Relaxed surfaces of Ba2HfSnO6 (Fm-3m)

Miller indices refer to the conventional cell with roughly a = 8.3 Å. A slab's termination, or an adsorbate's site, needn't be the most stable one. Unless it was free, the lattice is the bulk crystal's, which may come from another functional.

A (100) slab (6 Ba, 3 Hf, 18 O and 3 Sn atoms), relaxed in r2SCAN with the first 10 atoms held:
30
Lattice="5.872 0 0 0 5.872 0 0 0 26.1849" pbc="T T F"
O 0 0 12.052
Ba 2.936 0 12.057
Ba 0 2.936 12.057
O 2.936 2.936 12.061
Hf 0 0 14.133
O 1.471 1.471 14.133
O 4.401 1.471 14.133
Sn 2.936 2.936 14.133
O 1.471 4.401 14.133
O 4.401 4.401 14.133
O 0 0 7.903
O 2.936 2.936 7.91
Ba 2.936 0 8.025
Ba 0 2.936 8.025
Hf 2.936 2.936 9.941
Sn 0 0 9.951
O 1.466 1.466 9.97
O 4.406 1.466 9.97
O 1.466 4.406 9.97
O 4.406 4.406 9.97
O 0 0 16.193
O 2.936 2.936 16.245
Ba 2.936 0 16.285
Ba 0 2.936 16.285
Sn 0 0 18.213
Hf 2.936 2.936 18.211
O 1.463 1.463 18.268
O 4.409 1.463 18.268
O 1.463 4.409 18.268
O 4.409 4.409 18.268

A (110) slab (8 Ba, 4 Hf, 24 O and 4 Sn atoms), relaxed in r2SCAN:
40
Lattice="5.872 0 0 0 8.3043 0 0 0 27.5505" pbc="T T F"
O 4.531 0 8.205
O 1.139 4.152 8.314
Ba 5.79 2.058 9.215
Ba 5.79 6.247 9.215
O 2.894 2.087 9.43
O 2.894 6.217 9.43
Sn 3.064 0 9.48
Hf 2.658 4.152 9.483
O 1.3 0 10.556
O 4.566 4.152 10.623
O 4.243 0 11.111
O 1.635 4.152 11.133
Hf 0.036 0 12.295
O 0.009 2.078 12.297
Ba 2.943 2.077 12.346
Sn 5.814 4.152 12.289
O 0.009 6.226 12.297
Ba 2.943 6.227 12.346
O 1.647 0 13.618
O 4.227 4.152 13.624
O 4.581 0 13.926
O 1.289 4.152 13.933
Ba 5.865 2.075 15.204
Ba 5.865 6.229 15.204
Sn 2.995 0 15.262
O 2.927 2.074 15.253
Hf 2.9 4.152 15.255
O 2.927 6.23 15.253
O 1.301 0 16.418
O 4.565 4.152 16.439
O 4.242 0 16.928
O 1.636 4.152 16.994
Hf 0.278 0 18.067
O 0.042 2.065 18.12
Sn 5.744 4.152 18.071
O 0.042 6.239 18.12
Ba 3.018 2.095 18.336
Ba 3.018 6.21 18.336
O 1.797 0 19.236
O 4.277 4.152 19.345

A (210) slab (12 Ba, 6 Hf, 36 O and 6 Sn atoms), relaxed in r2SCAN:
60
Lattice="8.3043 0 0 -4.1522 9.2845 0 0 0 26.9414" pbc="T T F"
O -0.067 1.959 8.062
Ba -2.063 6.735 8.076
O 6.003 3.954 8.351
O 2.163 3.669 8.742
Sn 0.012 3.689 8.881
O 4.356 8.221 8.892
O -0.242 8.476 8.913
Hf 4.136 3.839 9.071
Ba 6.403 0.586 9.248
O -0.131 5.566 9.529
Ba 1.948 0.895 9.664
O 4.192 5.476 10.024
O 4.31 2.554 10.498
Hf 0.03 7.487 10.616
Sn 4.142 7.446 10.728
O 2.075 7.457 10.712
O -0.063 2.985 10.783
O -2.067 7.313 10.808
O -0.006 0.079 11.515
Ba -2.007 4.695 11.723
Ba 2.012 4.715 11.705
O -0.016 9.214 11.728
O 2.089 1.914 12.41
Hf -0.016 1.849 12.526
Sn 4.162 1.828 12.496
O 0.064 6.371 12.518
O 6.223 1.868 12.606
O 4.075 6.607 12.618
O 4.131 3.764 13.284
Ba -2.041 8.342 13.472
Ba 2.041 8.37 13.469
O 0.021 3.664 13.657
O 0.077 0.82 14.323
O -2.071 5.56 14.335
O 4.088 1.057 14.424
Sn -0.01 5.599 14.446
Hf 4.168 5.578 14.415
O 2.063 5.514 14.531
Ba 2.14 2.712 15.237
Ba 6.159 2.732 15.218
O 0.016 7.498 15.214
O 4.158 7.348 15.427
O 6.219 0.115 16.133
O 4.216 4.443 16.158
Sn -4.142 9.266 16.214
O -2.075 9.255 16.23
Hf -0.03 9.225 16.326
O -0.158 4.874 16.444
O -0.04 1.951 16.917
Ba 2.204 6.533 17.277
O 4.283 1.862 17.412
Ba -2.251 6.842 17.693
Hf 0.016 3.589 17.87
O 0.242 8.236 18.028
O 3.949 8.491 18.049
Sn 4.14 3.739 18.06
O 1.989 3.759 18.2
O 6.454 3.474 18.591
Ba 6.215 0.693 18.866
O 4.219 5.469 18.88

A (211) slab (14 Ba, 7 Hf, 42 O and 7 Sn atoms), relaxed in r2SCAN:
70
Lattice="5.872 0 0 0 14.3835 0 0 0 27.6695" pbc="T T F"
O 2.831 10.847 7.451
O 2.866 3.651 7.552
Ba 2.957 1.385 8.517
Ba 2.718 8.57 8.579
O 5.658 1.44 8.938
Sn 2.852 12.07 8.882
Hf 2.856 4.88 8.974
O 0.06 8.644 8.956
O 1.303 5.934 9.516
O 4.335 6.05 9.492
O 4.348 13.152 9.537
O 1.424 13.259 9.496
Hf 5.794 0.085 10.323
O 2.895 3.544 10.415
Sn 5.789 7.249 10.365
O 2.809 10.735 10.396
Ba 5.801 3.552 10.49
Ba 5.775 10.749 10.487
O 1.386 1.218 11.301
O 4.295 1.151 11.348
O 4.317 8.37 11.337
O 1.431 8.301 11.371
Sn 2.858 2.358 12.145
O 5.769 5.974 12.098
Hf 2.849 9.556 12.143
O 5.809 13.18 12.143
Ba 2.858 6.063 12.21
Ba 2.856 13.221 12.179
O 1.404 3.601 12.966
O 4.32 3.585 12.972
O 1.38 10.779 12.965
O 4.314 10.795 12.964
O 2.85 1.192 13.822
Ba 5.789 1.163 13.818
Hf 5.79 4.794 13.835
O 2.85 8.396 13.847
Sn 5.791 11.986 13.835
Ba 5.789 8.426 13.851
O 1.404 5.988 14.704
O 4.32 6.004 14.698
O 1.38 13.193 14.704
O 4.314 13.178 14.705
Hf 2.849 0.033 15.526
Ba 2.858 3.526 15.459
Sn 2.858 7.23 15.525
Ba 2.856 10.751 15.49
O 5.809 10.793 15.527
O 5.769 3.615 15.571
O 4.317 1.219 16.332
O 1.431 1.288 16.298
O 4.295 8.438 16.321
O 1.386 8.371 16.369
Ba 5.801 6.037 17.179
Ba 5.775 13.223 17.183
Sn 5.789 2.34 17.304
O 2.895 6.045 17.254
Hf 5.794 9.504 17.346
O 2.809 13.237 17.273
O 4.348 10.821 18.133
O 4.335 3.539 18.177
O 1.303 3.655 18.154
O 1.424 10.714 18.173
O 0.06 0.945 18.714
Hf 2.856 4.709 18.695
O 5.658 8.149 18.732
Sn 2.852 11.903 18.787
Ba 2.718 1.019 19.091
Ba 2.957 8.204 19.152
O 2.866 5.938 20.118
O 2.831 13.126 20.219

A (100) slab (12 Ba, 6 Hf, 36 O and 6 Sn atoms), relaxed in r2SCAN:
60
Lattice="5.872 0 0 0 11.7441 0 0 0 28.2655" pbc="T T F"
O 0 0.288 7.922
O 2.936 2.613 7.898
Ba 2.936 0.092 8.04
Ba 0 2.796 7.981
Hf 2.936 3.02 9.829
O 1.378 4.424 9.817
O 4.494 4.424 9.817
O 1.552 10.274 9.897
O 4.32 10.274 9.897
Sn 0 11.685 9.901
O 1.474 1.487 10.072
O 4.398 1.487 10.072
Sn 0 5.916 10.087
O 1.459 7.333 10.07
O 4.413 7.333 10.07
Hf 2.936 8.768 10.152
Ba 2.936 0.078 12.012
Ba 0 2.883 11.994
O 2.936 3.081 12.025
Ba 2.936 5.827 12.045
O 0 11.627 12.028
O 0 5.762 12.081
Ba 0 8.848 12.064
O 2.936 8.877 12.087
O 1.476 7.339 14.049
O 4.396 7.339 14.049
Hf 0 0 14.133
O 1.47 1.479 14.068
O 4.402 1.479 14.068
Sn 2.936 2.947 14.068
Hf 0 5.872 14.133
O 1.476 4.405 14.216
O 4.396 4.405 14.216
Sn 2.936 8.797 14.198
O 1.47 10.265 14.197
O 4.402 10.265 14.197
O 0 0.117 16.238
Ba 0 2.896 16.202
O 2.936 2.867 16.178
Ba 2.936 5.917 16.22
O 0 5.982 16.185
O 2.936 8.663 16.24
Ba 0 8.861 16.272
Ba 2.936 11.666 16.254
Hf 2.936 2.976 18.114
O 1.459 4.411 18.196
O 4.413 4.411 18.196
Sn 0 5.829 18.178
O 1.474 10.257 18.194
O 4.398 10.257 18.194
Sn 0 0.059 18.364
O 1.552 1.47 18.368
O 4.32 1.47 18.368
O 1.378 7.32 18.449
O 4.494 7.32 18.449
Hf 2.936 8.725 18.437
Ba 2.936 11.652 20.225
Ba 0 8.949 20.284
O 0 11.456 20.344
O 2.936 9.131 20.368
